Relaxed point defects in LiSe2YbSrSbAl (P63/mmc)

Each is one defect in a periodic cell, named by the atoms that it adds and removes. Nearby atoms may have rearranged, and its site needn't be the most stable one. Unless it was free, the lattice is the bulk crystal's, which may come from another functional.

One Se vacancy (Al16Li16Sb16Se31Sr16Yb16), relaxed in r2SCAN:
111
Lattice="-8.5736 0 0 4.2868 -7.4249 0 0 0 46.0646" pbc="T T T"
Li -4.259 -4.966 0.91
Li -0.027 -4.966 0.91
Li -6.43 -1.206 0.91
Li -2.143 -1.237 0.892
Se 2.143 -6.187 1.761
Se -4.287 -2.475 1.761
Se 0.001 -2.475 1.761
Yb -2.143 -3.701 3.418
Yb 2.143 -3.712 3.403
Yb -4.277 -0.006 3.418
Yb -0.01 -0.006 3.418
Se -4.279 -4.954 5.027
Se -0.008 -4.954 5.027
Se -6.43 -1.229 5.027
Se -2.143 -1.237 5.031
Sr -2.143 -6.187 6.91
Sr 2.143 -6.185 6.914
Sr -4.289 -2.476 6.914
Sr 0.002 -2.476 6.914
Sb -2.143 -3.712 9.152
Sb 2.143 -3.712 9.151
Sb -4.286 0 9.152
Sb -0.001 0 9.152
Al -4.286 -4.95 10.248
Al 0 -4.95 10.248
Al -6.43 -1.237 10.248
Al -2.143 -1.237 10.251
Al -4.286 -4.95 12.823
Al -0.001 -4.95 12.823
Al -6.43 -1.236 12.823
Al -2.143 -1.237 12.826
Sb -2.143 -3.713 13.92
Sb 2.143 -3.712 13.916
Sb -4.287 0 13.92
Sb 0 0 13.92
Sr -2.143 -6.187 16.164
Sr 2.143 -6.187 16.162
Sr -4.287 -2.475 16.162
Sr 0 -2.475 16.162
Se -4.287 -4.95 18.039
Se 0 -4.95 18.039
Se -6.43 -1.238 18.039
Se -2.143 -1.237 18.039
Yb -2.143 -3.712 19.667
Yb 2.143 -3.712 19.667
Yb -4.287 0 19.667
Yb 0 0 19.667
Se -2.143 -6.187 21.333
Se 2.143 -6.188 21.333
Se -4.287 -2.475 21.333
Se 0 -2.475 21.333
Li -4.287 -4.95 22.199
Li 0 -4.95 22.199
Li -6.43 -1.237 22.199
Li -2.143 -1.237 22.199
Li -2.143 -6.187 23.928
Li 2.143 -6.187 23.928
Li -4.287 -2.475 23.928
Li 0 -2.475 23.928
Se -4.287 -4.95 24.789
Se 0 -4.95 24.789
Se -6.43 -1.238 24.789
Se -2.143 -1.237 24.789
Yb -2.143 -3.712 26.459
Yb 2.143 -3.712 26.459
Yb -4.287 0 26.459
Yb 0 0 26.459
Se -2.143 -6.187 28.084
Se 2.143 -6.188 28.085
Se -4.287 -2.475 28.085
Se 0 -2.475 28.085
Sr -4.287 -4.95 29.965
Sr 0 -4.95 29.965
Sr -6.43 -1.237 29.965
Sr -2.143 -1.237 29.966
Sb -2.143 -3.713 32.206
Sb 2.143 -3.712 32.205
Sb -4.287 0 32.206
Sb 0 0 32.206
Al -2.143 -6.187 33.305
Al 2.143 -6.187 33.303
Al -4.287 -2.475 33.303
Al 0 -2.475 33.303
Al -2.143 -6.187 35.881
Al 2.143 -6.188 35.879
Al -4.286 -2.475 35.879
Al 0 -2.475 35.879
Sb -2.143 -3.712 36.975
Sb 2.143 -3.712 36.973
Sb -4.286 0 36.975
Sb -0.001 0 36.975
Sr -4.288 -4.949 39.218
Sr 0.001 -4.949 39.218
Sr -6.43 -1.239 39.218
Sr -2.143 -1.237 39.222
Se -2.143 -6.187 41.09
Se 2.143 -6.186 41.097
Se -4.288 -2.476 41.097
Se 0.001 -2.476 41.097
Yb -4.282 -7.422 42.724
Yb -0.005 -7.422 42.724
Yb -2.143 -3.718 42.724
Yb 2.143 -3.712 42.725
Se -4.279 -4.955 44.392
Se -0.008 -4.955 44.392
Se -6.43 -1.228 44.392
Se -2.143 -1.237 44.378
Li 2.143 -6.184 45.244
Li -4.29 -2.477 45.244
Li 0.003 -2.477 45.244
Li -2.143 -6.187 45.297
